Relaxed surfaces of Sc2GeTe4 (C2/m)

Miller indices refer to the conventional cell with roughly a = 14.1 Å, b = 4.2 Å, c = 7.2 Å, beta = 99.8°. A slab's termination, or an adsorbate's site, needn't be the most stable one. Unless it was free, the lattice is the bulk crystal's, which may come from another functional.

A (100) slab (4 Ge, 8 Sc and 16 Te atoms), relaxed in r2SCAN:
28
Lattice="7.2011 0 0 0 8.325 0 0 0 28.8838" pbc="T T F"
Ge 7.134 0 7.968
Te 2.356 0 9.223
Te 5.964 2.094 9.235
Te 5.964 6.231 9.235
Te 2.373 4.162 9.291
Sc 1.2 2.118 10.885
Sc 1.2 6.207 10.885
Sc 4.818 0 10.992
Sc 4.624 4.162 11.077
Te 7.164 0 12.672
Te 3.559 2.04 12.66
Te 7.109 4.162 12.676
Te 3.559 6.285 12.66
Ge 5.95 2.079 14.442
Ge 5.95 6.246 14.442
Te 4.737 0 16.212
Te 1.14 2.04 16.224
Te 4.791 4.162 16.208
Te 1.14 6.285 16.224
Sc 0.075 4.162 17.807
Sc 7.082 0 17.892
Sc 3.499 2.118 17.998
Sc 3.499 6.207 17.998
Te 5.936 2.094 19.649
Te 2.326 4.162 19.593
Te 5.936 6.231 19.649
Te 2.343 0 19.661
Ge 4.767 0 20.916

A (100) slab (2 Ge, 4 Sc and 8 Te atoms), relaxed in r2SCAN with the first 7 atoms held:
14
Lattice="4.1625 0 0 0 7.2011 0 0 0 27.1109" pbc="T T F"
Te 0 2.35 10.848
Te 2.081 5.879 10.896
Ge 0 4.699 12.669
Te 2.081 3.519 14.442
Te 0 7.049 14.49
Sc 2.081 5.914 16.146
Sc 0 2.234 16.184
Te 2.081 1.116 7.467
Te 0 4.762 7.461
Sc 0 7.157 9.02
Sc 2.081 3.514 9.068
Te 2.081 1.092 17.948
Te 0 4.679 17.984
Ge 2.081 3.499 19.237

A (100) slab (2 Ge, 4 Sc and 8 Te atoms), relaxed in r2SCAN with the first 7 atoms held:
14
Lattice="4.1625 0 0 0 7.2011 0 0 0 27.1109" pbc="T T F"
Te 0 2.35 10.848
Te 2.081 5.879 10.896
Ge 0 4.699 12.669
Te 2.081 3.519 14.442
Te 0 7.049 14.49
Sc 2.081 5.914 16.146
Sc 0 2.234 16.184
Te 2.081 1.105 7.472
Te 0 4.761 7.485
Sc 0 7.158 9.04
Sc 2.081 3.51 9.076
Te 2.081 1.024 17.962
Te 0 4.744 18.028
Ge 2.081 3.379 19.227
